Relaxed crystal structures

Dy3Si2O6Cl5 (C2/m), relaxed in r2SCAN+rVV10:
{"group": "C2/m", "cell": {"a": 10.524, "b": 10.297, "c": 11.546, "beta": 103.31}, "sites": [["Dy", "4e", 0.25, 0.25, 0], ["Dy", "8j", 0.1667, 0.2481, 0.6687], ["Si", "8j", 0.0367, 0.1459, 0.1453], ["O", "4g", 0, 0.1395, 0], ["O", "4i", 0.0487, 0, 0.1979], ["O", "8j", 0.0875, 0.2208, 0.8277], ["O", "8j", 0.175, 0.2195, 0.1722], ["Cl", "4i", 0.229, 0, 0.6682], ["Cl", "4i", 0.315, 0, 0.0036], ["Cl", "4i", 0.3799, 0, 0.3592], ["Cl", "8j", 0.1057, 0.2153, 0.4203]]}

Bi2SiO5 (Cmc21), relaxed in r2SCAN+rVV10:
{"group": "Cmc2_1", "cell": {"a": 15.119, "b": 5.464, "c": 5.305}, "sites": [["Bi", "8b", 0.165, 0.2205, 0.25], ["Si", "4a", 0, 0.6791, 0.2034], ["O", "4a", 0, 0.5256, 0.4717], ["O", "8b", 0.0918, 0.826, 0.1822], ["O", "8b", 0.2506, 0.4898, 0.4808]]}

CaCoSi2O6 (C2/c), relaxed in r2SCAN+rVV10:
{"group": "C2/c", "cell": {"a": 9.771, "b": 8.878, "c": 5.232, "beta": 105.3}, "sites": [["Ca", "4e", 0, 0.2992, 0.25], ["Co", "4e", 0, 0.9079, 0.25], ["Si", "8f", 0.2871, 0.0934, 0.2302], ["O", "8f", 0.1171, 0.0891, 0.1462], ["O", "8f", 0.3606, 0.2511, 0.3236], ["O", "8f", 0.3515, 0.0203, 0.9923]]}

SiCl (P-3m1), relaxed in r2SCAN+rVV10:
{"group": "P-3m1", "cell": {"a": 3.882, "c": 7.693}, "sites": [["Si", "2d", "1/3", "2/3", 0.0477], ["Cl", "2d", "1/3", "2/3", 0.3162]]}

SiF (P-3m1), relaxed in r2SCAN+rVV10:
{"group": "P-3m1", "cell": {"a": 3.946, "c": 5.371}, "sites": [["Si", "2d", "1/3", "2/3", 0.0643], ["F", "2d", "1/3", "2/3", 0.3638]]}

SiF (R-3m), relaxed in r2SCAN+rVV10:
{"group": "R-3m", "cell": {"a": 3.932, "c": 16.599}, "sites": [["Si", "6c", 0, 0, 0.1878], ["F", "6c", 0, 0, 0.2847]]}

MoSi2N4 (P63/mmc), relaxed in r2SCAN+rVV10:
{"group": "P6_3/mmc", "cell": {"a": 2.892, "c": 19.67}, "sites": [["Mo", "2b", 0, 0, 0.25], ["N", "4f", "1/3", "2/3", 0.1868], ["Si", "4f", "1/3", "2/3", 0.0986], ["N", "4f", "1/3", "2/3", 0.9264]]}

MoSi3N4F4 (R3m), relaxed in r2SCAN+rVV10:
{"group": "R3m", "cell": {"a": 5.776, "c": 63.094}, "sites": [["Mo", "3a", 0, 0, 0], ["Mo", "9b", 0.5, 0.5, -0.0001], ["N", "3a", 0, 0, 0.6863], ["N", "3a", 0, 0, 0.6468], ["N", "9b", 0.1669, 0.8331, 0.0197], ["N", "9b", 0.1665, 0.8335, 0.9802], ["Si", "3a", 0, 0, 0.7138], ["Si", "3a", 0, 0, 0.6193], ["Si", "9b", 0.1664, 0.8336, 0.0472], ["Si", "9b", 0.1669, 0.8331, 0.9528], ["N", "3a", 0, 0, 0.3885], ["N", "3a", 0, 0, 0.2783], ["N", "9b", 0.8331, 0.1669, 0.055], ["N", "9b", 0.8335, 0.1665, 0.9449], ["Si", "3a", 0, 0, 0.4384], ["F", "3a", 0, 0, 0.4634], ["F", "9b", 0.1847, 0.8153, 0.0977], ["Si", "3a", 0, 0, 0.8067], ["F", "3a", 0, 0, 0.7818], ["F", "9b", 0.8143, 0.1857, 0.1478], ["Si", "3a", 0, 0, 0.5243], ["F", "3a", 0, 0, 0.5492], ["F", "9b", 0.1857, 0.8143, 0.1832], ["Si", "3a", 0, 0, 0.8931], ["F", "3a", 0, 0, 0.8682], ["F", "9b", 0.8147, 0.1853, 0.2341]]}

MoSi3N4F4 (P-3), relaxed in r2SCAN+rVV10:
{"group": "P-3", "cell": {"a": 5.003, "c": 40.5}, "sites": [["Mo", "6g", 0.6667, 0.0001, 0.2074], ["N", "6g", 0.3334, -0.0004, 0.1766], ["N", "6g", 0.3329, -0.0001, 0.2381], ["Si", "6g", 0.3333, 0.0005, 0.1338], ["Si", "6g", 0.3339, 0, 0.2809], ["N", "2c", 0, 0, 0.1217], ["N", "2d", "1/3", "2/3", 0.1214], ["N", "2d", "1/3", "2/3", 0.8783], ["N", "2c", 0, 0, 0.2933], ["N", "2d", "1/3", "2/3", 0.2931], ["N", "2d", "1/3", "2/3", 0.707], ["Si", "2d", "1/3", "2/3", 0.0421], ["F", "2d", "1/3", "2/3", 0.0034], ["F", "6g", 0.6358, 0.6796, 0.0542], ["Si", "2c", 0, 0, 0.3727], ["F", "2c", 0, 0, 0.4114], ["F", "6g", 0.3021, 0.0123, 0.3606], ["Si", "2d", "1/3", "2/3", 0.4572], ["F", "2d", "1/3", "2/3", 0.4185], ["F", "6g", 0.0321, 0.6549, 0.4695]]}

SiNF (P3m1), relaxed in r2SCAN+rVV10:
{"group": "P3m1", "cell": {"a": 2.895, "c": 4.653}, "sites": [["N", "1b", "1/3", "2/3", 0], ["Si", "1a", 0, 0, 0.0935], ["F", "1a", 0, 0, 0.4375]]}

Si6C8N3F15 (P3), relaxed in r2SCAN+rVV10:
{"group": "P3", "cell": {"a": 4.943, "c": 37.369}, "sites": [["C", "1a", 0, 0, 0.0451], ["C", "3d", 0.5, 0, 0.0451], ["C", "1c", "2/3", "1/3", 0.0451], ["C", "3d", 0.1667, 0.8332, 0.0451], ["C", "1a", 0, 0, 0.9548], ["C", "3d", 0.5, 0, 0.9547], ["C", "1b", "1/3", "2/3", 0.9547], ["C", "3d", 0.8333, 0.1668, 0.9548], ["F", "3d", 0.307, 0.0156, 0.1267], ["Si", "1a", 0, 0, 0.1396], ["F", "1a", 0, 0, 0.1817], ["F", "1b", "1/3", "2/3", 0.1895], ["Si", "1b", "1/3", "2/3", 0.2313], ["F", "3d", 0.0294, 0.6557, 0.2449], ["N", "1a", 0, 0, 0.3188], ["N", "1b", "1/3", "2/3", 0.3182], ["N", "1c", "2/3", "1/3", 0.3189], ["Si", "3d", 0.6667, 0, 0.3317], ["F", "3d", 0.6631, -0.0037, 0.3741], ["F", "3d", 0.6368, 0.6753, 0.4404], ["Si", "1b", "1/3", "2/3", 0.4535], ["F", "1b", "1/3", "2/3", 0.4956], ["F", "1c", "2/3", "1/3", 0.5038], ["Si", "1c", "2/3", "1/3", 0.5456], ["F", "3d", 0.363, 0.3229, 0.5592], ["N", "1a", 0, 0, 0.6332], ["N", "1b", "1/3", "2/3", 0.6331], ["N", "1c", "2/3", "1/3", 0.6326], ["Si", "3d", 0.6667, 0, 0.646], ["F", "3d", 0.6666, 0.0036, 0.6884], ["F", "3d", 0.9703, 0.3424, 0.7547], ["Si", "1c", "2/3", "1/3", 0.7678], ["F", "1c", "2/3", "1/3", 0.8099], ["F", "1a", 0, 0, 0.8177], ["Si", "1a", 0, 0, 0.8594], ["F", "3d", 0.6945, 0.9839, 0.8734]]}

Si6C8N3F15 (P3), relaxed in r2SCAN+rVV10:
{"group": "P3", "cell": {"a": 4.913, "c": 37.465}, "sites": [["C", "1a", 0, 0, 0.0456], ["C", "3d", 0.5, 0, 0.0456], ["C", "1c", "2/3", "1/3", 0.0456], ["C", "3d", 0.1667, 0.8332, 0.0456], ["C", "1a", 0, 0, 0.9555], ["C", "3d", 0.5, 0, 0.9555], ["C", "1b", "1/3", "2/3", 0.9555], ["C", "3d", 0.8333, 0.1668, 0.9555], ["F", "3d", 0.3073, 0.0136, 0.127], ["Si", "1a", 0, 0, 0.1403], ["F", "1a", 0, 0, 0.1821], ["F", "1b", "1/3", "2/3", 0.1905], ["Si", "1b", "1/3", "2/3", 0.2323], ["F", "3d", 0.0277, 0.6561, 0.2458], ["F", "3d", 0.9712, 0.34, 0.3119], ["Si", "1c", "2/3", "1/3", 0.325], ["F", "1c", "2/3", "1/3", 0.3668], ["F", "1a", 0, 0, 0.3801], ["Si", "1a", 0, 0, 0.4224], ["N", "3d", 0.6662, -0.0007, 0.4368], ["Si", "1b", "1/3", "2/3", 0.4506], ["Si", "1c", "2/3", "1/3", 0.4503], ["F", "1b", "1/3", "2/3", 0.4929], ["F", "1c", "2/3", "1/3", 0.4926], ["F", "1a", 0, 0, 0.5084], ["Si", "1a", 0, 0, 0.5509], ["N", "3d", 0.3332, 0, 0.5652], ["Si", "1b", "1/3", "2/3", 0.5788], ["Si", "1c", "2/3", "1/3", 0.5788], ["F", "1b", "1/3", "2/3", 0.6211], ["F", "1c", "2/3", "1/3", 0.6211], ["F", "1a", 0, 0, 0.6344], ["Si", "1a", 0, 0, 0.6763], ["F", "3d", 0.701, 0.0031, 0.6896], ["F", "3d", 0.9706, 0.3393, 0.7552], ["Si", "1c", "2/3", "1/3", 0.7684], ["F", "1c", "2/3", "1/3", 0.8103], ["F", "1a", 0, 0, 0.8188], ["Si", "1a", 0, 0, 0.8605], ["F", "3d", 0.6933, 0.9863, 0.8741]]}

Si4C12ClF15 (P3), relaxed in r2SCAN+rVV10:
{"group": "P3", "cell": {"a": 4.907, "c": 41.597}, "sites": [["C", "1b", "1/3", "2/3", 0], ["C", "3d", 0.8333, 0.1667, 0], ["C", "1c", "2/3", "1/3", 0], ["C", "3d", 0.1667, 0.8333, 0], ["C", "1a", 0, 0, 0.081], ["C", "3d", 0.5, 0, 0.081], ["C", "1c", "2/3", "1/3", 0.081], ["C", "3d", 0.1667, 0.8332, 0.081], ["C", "1a", 0, 0, 0.919], ["C", "3d", 0.5, 0, 0.919], ["C", "1b", "1/3", "2/3", 0.919], ["C", "3d", 0.8333, 0.1668, 0.919], ["F", "3d", 0.307, 0.0133, 0.1543], ["Si", "1a", 0, 0, 0.1664], ["F", "1a", 0, 0, 0.2041], ["F", "1b", "1/3", "2/3", 0.2118], ["Si", "1b", "1/3", "2/3", 0.2495], ["F", "3d", 0.0275, 0.6571, 0.2614], ["F", "3d", 0.9679, 0.3353, 0.3211], ["Si", "1c", "2/3", "1/3", 0.3337], ["Cl", "1c", "2/3", "1/3", 0.3819], ["F", "1a", 0, 0, 0.4207], ["Si", "1a", 0, 0, 0.4582], ["F", "3d", 0.7002, 1.0031, 0.4702], ["F", "3d", 0.9657, 0.3309, 0.5299], ["Si", "1c", "2/3", "1/3", 0.5425], ["Cl", "1c", "2/3", "1/3", 0.5907], ["F", "1b", "1/3", "2/3", 0.6295], ["Si", "1b", "1/3", "2/3", 0.667], ["F", "3d", 0.0304, 0.6638, 0.6789], ["F", "3d", 0.9727, 0.3438, 0.7386], ["Si", "1c", "2/3", "1/3", 0.7507], ["F", "1c", "2/3", "1/3", 0.7884], ["F", "1a", 0, 0, 0.796], ["Si", "1a", 0, 0, 0.8337], ["F", "3d", 0.6926, 0.9867, 0.8457]]}

Si4C12ClF15 (P1), relaxed in r2SCAN+rVV10:
{"group": "P1", "cell": {"a": 4.905, "b": 4.906, "c": 41.405, "alpha": 87.52, "beta": 92.19, "gamma": 119.99}, "sites": [["C", "1a", 0.3333, 0.6667, 0], ["C", "1a", 0.8333, 0.1667, 0], ["C", "1a", 0.8333, 0.6667, 0], ["C", "1a", 0.3333, 0.1667, 0], ["C", "1a", 0.6666, 0.3334, 0], ["C", "1a", 0.1666, 0.8334, 0], ["C", "1a", 0.1666, 0.3334, 0], ["C", "1a", 0.6666, 0.8334, 0], ["C", "1a", 0.0131, -0.0187, 0.0814], ["C", "1a", 0.5131, -0.0187, 0.0814], ["C", "1a", 0.0131, 0.4813, 0.0814], ["C", "1a", 0.5131, 0.4812, 0.0814], ["C", "1a", 0.6797, 0.3146, 0.0815], ["C", "1a", 0.1798, 0.8145, 0.0814], ["C", "1a", 0.1798, 0.3147, 0.0814], ["C", "1a", 0.6796, 0.8146, 0.0814], ["C", "1a", -0.0125, 0.0213, 0.9185], ["C", "1a", 0.4875, 0.0213, 0.9185], ["C", "1a", -0.0125, 0.5212, 0.9185], ["C", "1a", 0.4875, 0.5213, 0.9186], ["C", "1a", 0.3208, 0.688, 0.9185], ["C", "1a", 0.8208, 0.1881, 0.9186], ["C", "1a", 0.8207, 0.6878, 0.9186], ["C", "1a", 0.321, 0.188, 0.9186], ["F", "1a", 0.3257, 0.0002, 0.155], ["F", "1a", 1.0058, 0.2812, 0.1549], ["F", "1a", 0.725, 0.6802, 0.1557], ["Si", "1a", 0.0223, -0.0147, 0.1674], ["F", "1a", 0.0327, -0.0206, 0.2053], ["F", "1a", 0.3628, 0.6414, 0.2131], ["Si", "1a", 0.3717, 0.6405, 0.251], ["F", "1a", 0.0684, 0.6303, 0.2627], ["F", "1a", 0.3856, 0.3445, 0.264], ["F", "1a", 0.6712, 0.9463, 0.2623], ["F", "1a", 1.0135, 0.2828, 0.3224], ["F", "1a", 0.7101, 0.5761, 0.3266], ["F", "1a", 0.4122, -0.0211, 0.3215], ["Si", "1a", 0.7123, 0.2649, 0.3361], ["Cl", "1a", 0.7135, 0.2099, 0.3844], ["Si", "1a", -0.0956, -0.2781, 0.4584], ["F", "1a", 0.0764, 0.8905, 0.4265], ["F", "1a", 1.1041, 0.9215, 0.4876], ["F", "1a", 0.5707, 0.6898, 0.4577], ["F", "1a", 0.8664, 0.3856, 0.4611], ["F", "1a", 0.9272, 0.1917, 0.5487], ["F", "1a", 0.6068, 0.4191, 0.5218], ["F", "1a", 0.3338, -0.1138, 0.5519], ["Si", "1a", 0.628, 0.2251, 0.5518], ["Cl", "1a", 0.6497, 0.4445, 0.5923], ["Si", "1a", 0.3084, 0.7553, 0.6644], ["F", "1a", 0.3403, 0.7602, 0.627], ["F", "1a", 0.5971, 1.0562, 0.6782], ["F", "1a", 0.2997, 0.4523, 0.679], ["F", "1a", -0.0031, 0.7519, 0.6719], ["F", "1a", 0.9415, 0.4272, 0.7358], ["F", "1a", 0.6249, 0.7098, 0.7379], ["F", "1a", 0.3403, 0.1079, 0.7374], ["Si", "1a", 0.6406, 0.4104, 0.7492], ["F", "1a", 0.6574, 0.3981, 0.787], ["F", "1a", -0.0091, 0.0648, 0.7948], ["Si", "1a", -0.0032, 0.056, 0.8327], ["F", "1a", 0.6914, 1.0402, 0.8446], ["F", "1a", 0.0118, 0.7588, 0.845], ["F", "1a", 0.2932, 0.3606, 0.8447]]}

Si6C8N3F15 (P3), relaxed in r2SCAN+rVV10:
{"group": "P3", "cell": {"a": 4.928, "c": 37.454}, "sites": [["C", "1a", 0, 0, 0.0451], ["C", "3d", 0.5, 0, 0.0451], ["C", "1c", "2/3", "1/3", 0.0451], ["C", "3d", 0.1667, 0.8332, 0.0451], ["C", "1a", 0, 0, 0.955], ["C", "3d", 0.5, 0, 0.9549], ["C", "1b", "1/3", "2/3", 0.9549], ["C", "3d", 0.8333, 0.1668, 0.955], ["F", "3d", 0.3072, 0.0146, 0.1265], ["Si", "1a", 0, 0, 0.1396], ["F", "1a", 0, 0, 0.1816], ["F", "1b", "1/3", "2/3", 0.1896], ["Si", "1b", "1/3", "2/3", 0.2313], ["F", "3d", 0.0287, 0.6566, 0.2448], ["N", "1a", 0, 0, 0.3186], ["N", "1b", "1/3", "2/3", 0.3181], ["N", "1c", "2/3", "1/3", 0.3187], ["Si", "3d", 0.6668, 0.0002, 0.3317], ["F", "3d", 0.664, -0.0024, 0.3739], ["F", "3d", 0.9693, 0.3387, 0.4402], ["Si", "1c", "2/3", "1/3", 0.4533], ["F", "1c", "2/3", "1/3", 0.4952], ["F", "1a", 0, 0, 0.5083], ["Si", "1a", 0, 0, 0.5505], ["N", "3d", 0.6663, -0.0008, 0.565], ["Si", "1b", "1/3", "2/3", 0.5787], ["Si", "1c", "2/3", "1/3", 0.5783], ["F", "1b", "1/3", "2/3", 0.6211], ["F", "1c", "2/3", "1/3", 0.6207], ["F", "1a", 0, 0, 0.6342], ["Si", "1a", 0, 0, 0.676], ["F", "3d", 0.7024, 0.0037, 0.6894], ["F", "3d", 0.9704, 0.3401, 0.755], ["Si", "1c", "2/3", "1/3", 0.768], ["F", "1c", "2/3", "1/3", 0.8099], ["F", "1a", 0, 0, 0.8182], ["Si", "1a", 0, 0, 0.8599], ["F", "3d", 0.694, 0.9853, 0.8736]]}

Si6C8N3F15 (P3), relaxed in PBEsol:
{"group": "P3", "cell": {"a": 4.947, "c": 43.31}, "sites": [["C", "1a", 0, 0, 0.0435], ["C", "3d", 0.5, 0, 0.0435], ["C", "1c", "2/3", "1/3", 0.0435], ["C", "3d", 0.1667, 0.8333, 0.0435], ["C", "1a", 0, 0, 0.9585], ["C", "3d", 0.5, 0, 0.9585], ["C", "1b", "1/3", "2/3", 0.9585], ["C", "3d", 0.8333, 0.1667, 0.9585], ["F", "3d", 0.3006, 0.0022, 0.1262], ["Si", "1a", 0, 0, 0.138], ["F", "1a", 0, 0, 0.1743], ["F", "1b", "1/3", "2/3", 0.2], ["Si", "1b", "1/3", "2/3", 0.2363], ["F", "3d", 0.0333, 0.6649, 0.2483], ["N", "1a", 0, 0, 0.3206], ["N", "1b", "1/3", "2/3", 0.3202], ["N", "1c", "2/3", "1/3", 0.3205], ["Si", "3d", 0.6666, 0, 0.3322], ["F", "3d", 0.6643, 0.9981, 0.3688], ["F", "3d", 0.9673, 0.3358, 0.4444], ["Si", "1c", "2/3", "1/3", 0.4561], ["F", "1c", "2/3", "1/3", 0.4925], ["F", "1a", 0, 0, 0.516], ["Si", "1a", 0, 0, 0.5526], ["N", "3d", 0.6666, -0.0003, 0.5653], ["Si", "1b", "1/3", "2/3", 0.5772], ["Si", "1c", "2/3", "1/3", 0.5771], ["F", "1b", "1/3", "2/3", 0.6139], ["F", "1c", "2/3", "1/3", 0.6138], ["F", "1a", 0, 0, 0.6371], ["Si", "1a", 0, 0, 0.6734], ["F", "3d", 0.7028, 0.0035, 0.6854], ["F", "3d", 0.9657, 0.3319, 0.753], ["Si", "1c", "2/3", "1/3", 0.7647], ["F", "1c", "2/3", "1/3", 0.8011], ["F", "1a", 0, 0, 0.8271], ["Si", "1a", 0, 0, 0.8633], ["F", "3d", 0.7001, 0.9977, 0.8754]]}

Si6C8N3F15 (P-3), relaxed in r2SCAN+rVV10:
{"group": "P-3", "cell": {"a": 4.913, "c": 37.424}, "sites": [["C", "2c", 0, 0, 0.0451], ["C", "6g", 0.5, 0, 0.0451], ["C", "2d", "1/3", "2/3", 0.9549], ["C", "6g", 0.1667, 0.8332, 0.0451], ["F", "6g", 0.3071, 0.0138, 0.1266], ["Si", "2c", 0, 0, 0.14], ["F", "2c", 0, 0, 0.1819], ["F", "2d", "1/3", "2/3", 0.1903], ["Si", "2d", "1/3", "2/3", 0.2321], ["F", "6g", 0.0275, 0.6562, 0.2454], ["F", "6g", 0.9685, 0.335, 0.3115], ["Si", "2d", "1/3", "2/3", 0.6754], ["F", "2d", "1/3", "2/3", 0.6335], ["F", "2c", 0, 0, 0.3796], ["F", "2d", "1/3", "2/3", 0.38], ["Si", "2c", 0, 0, 0.4219], ["Si", "2d", "1/3", "2/3", 0.4224], ["N", "6g", 0.6674, 0.0001, 0.4359], ["Si", "2d", "1/3", "2/3", 0.5498], ["F", "2d", "1/3", "2/3", 0.5074]]}
